Relaxed structures: TlInSeCl6

A uniaxial stress strained TlInSeCl6 along [001]. Positive strain is tensile. The atoms and the rest of the lattice relaxed, so that the only stress is the imposed one.

TlInSeCl6 (I-4), relaxed in LDA (CP2K):
{"group": "I-4", "cell": {"a": 6.735, "c": 9.527}, "sites": [["Cl", "4e", 0, 0, 0.2508], ["Cl", "8g", 0.2474, 0.7492, 0.5], ["In", "2c", 0, 0.5, 0.25], ["Se", "2a", 0, 0, 0], ["Tl", "2d", 0, 0.5, 0.75]]}

TlInSeCl6 (I-4), -0.8% uniaxial strain along [001], relaxed in r2SCAN (our DFT code):
{"group": "I-4", "cell": {"a": 7.03, "c": 9.835}, "sites": [["Cl", "4e", 0, 0, 0.2452], ["Cl", "8g", 0.2412, 0.2445, 0], ["In", "2c", 0, 0.5, 0.25], ["Se", "2a", 0, 0, 0], ["Tl", "2d", 0, 0.5, 0.75]]}

TlInSeCl6 (I-4), -0.8% uniaxial strain along [001], relaxed in PBEsol (our DFT code):
{"group": "I-4", "cell": {"a": 6.906, "c": 9.666}, "sites": [["Cl", "4e", 0, 0, 0.2479], ["Cl", "8g", 0.2428, 0.2485, 0.0001], ["In", "2c", 0, 0.5, 0.25], ["Se", "2a", 0, 0, 0], ["Tl", "2d", 0, 0.5, 0.75]]}

TlInSeCl6 (I-4), -0.8% uniaxial strain along [001], relaxed in LDA (CP2K):
{"group": "I-4", "cell": {"a": 6.755, "c": 9.452}, "sites": [["Cl", "4e", 0, 0, 0.2525], ["Cl", "8g", 0.2488, 0.7493, 0.5], ["In", "2c", 0, 0.5, 0.25], ["Se", "2a", 0, 0, 0], ["Tl", "2d", 0, 0.5, 0.75]]}

TlInSeCl6 (I-4), -1.6% uniaxial strain along [001], relaxed in r2SCAN (our DFT code):
{"group": "I-4", "cell": {"a": 7.05, "c": 9.756}, "sites": [["Cl", "4e", 0, 0, 0.2469], ["Cl", "8g", 0.2416, 0.243, 0], ["In", "2c", 0, 0.5, 0.25], ["Se", "2a", 0, 0, 0], ["Tl", "2d", 0, 0.5, 0.75]]}

TlInSeCl6 (I-4), -1.6% uniaxial strain along [001], relaxed in PBEsol (VASP):
{"group": "I-4", "cell": {"a": 6.919, "c": 9.576}, "sites": [["Cl", "4e", 0, 0, 0.2498], ["Cl", "8g", 0.2445, 0.2459, 0], ["In", "2c", 0, 0.5, 0.25], ["Se", "2a", 0, 0, 0], ["Tl", "2d", 0, 0.5, 0.75]]}

TlInSeCl6 (I-4), -1.6% uniaxial strain along [001], relaxed in LDA (CP2K):
{"group": "I-4", "cell": {"a": 6.777, "c": 9.376}, "sites": [["Cl", "4e", 0, 0, 0.2543], ["Cl", "8g", 0.2494, 0.7504, 0], ["In", "2c", 0, 0.5, 0.25], ["Se", "2a", 0, 0, 0], ["Tl", "2d", 0, 0.5, 0.75]]}

TlInSeCl6 (I-4), -2.4% uniaxial strain along [001], relaxed in r2SCAN (our DFT code):
{"group": "I-4", "cell": {"a": 7.072, "c": 9.676}, "sites": [["Cl", "4e", 0, 0, 0.2487], ["Cl", "8g", 0.2412, 0.242, 0], ["In", "2c", 0, 0.5, 0.25], ["Se", "2a", 0, 0, 0], ["Tl", "2d", 0, 0.5, 0.75]]}

TlInSeCl6 (I-4), -2.4% uniaxial strain along [001], relaxed in PBEsol (our DFT code):
{"group": "I-4", "cell": {"a": 6.948, "c": 9.51}, "sites": [["Cl", "4e", 0, 0, 0.2514], ["Cl", "8g", 0.2434, 0.2452, 0], ["In", "2c", 0, 0.5, 0.25], ["Se", "2a", 0, 0, 0], ["Tl", "2d", 0, 0.5, 0.75]]}

TlInSeCl6 (I-4), -2.4% uniaxial strain along [001], relaxed in LDA (CP2K):
{"group": "I-4m2", "cell": {"a": 6.799, "c": 9.3}, "sites": [["Cl", "4e", 0, 0, 0.2561], ["Cl", "8g", 0.2488, 0.2488, 0], ["In", "2c", 0, 0.5, 0.25], ["Se", "2a", 0, 0, 0], ["Tl", "2d", 0, 0.5, 0.75]]}

TlInSeCl6 (I-4), -2.4% uniaxial strain along [001], other dimensions held, relaxed in r2SCAN (our DFT code):
{"group": "I-4", "cell": {"a": 7.01, "c": 9.676}, "sites": [["Cl", "4e", 0, 0, 0.2485], ["Cl", "8g", 0.2431, 0.7564, 0], ["In", "2c", 0, 0.5, 0.25], ["Se", "2a", 0, 0, 0], ["Tl", "2d", 0, 0.5, 0.75]]}

TlInSeCl6 (I-4), -2.4% uniaxial strain along [001], other dimensions held, relaxed in PBEsol (our DFT code):
{"group": "I-4", "cell": {"a": 6.887, "c": 9.51}, "sites": [["Cl", "4e", 0, 0, 0.2513], ["Cl", "8g", 0.2456, 0.2465, 0], ["In", "2c", 0, 0.5, 0.25], ["Se", "2a", 0, 0, 0], ["Tl", "2d", 0, 0.5, 0.75]]}

TlInSeCl6 (I-4), -2.4% uniaxial strain along [001], other dimensions held, relaxed in LDA (CP2K):
{"group": "I-4m2", "cell": {"a": 6.736, "c": 9.3}, "sites": [["Cl", "4e", 0, 0, 0.2558], ["Cl", "8g", 0.2494, 0.2494, 0.5], ["In", "2c", 0, 0.5, 0.25], ["Se", "2a", 0, 0, 0], ["Tl", "2d", 0, 0.5, 0.75]]}
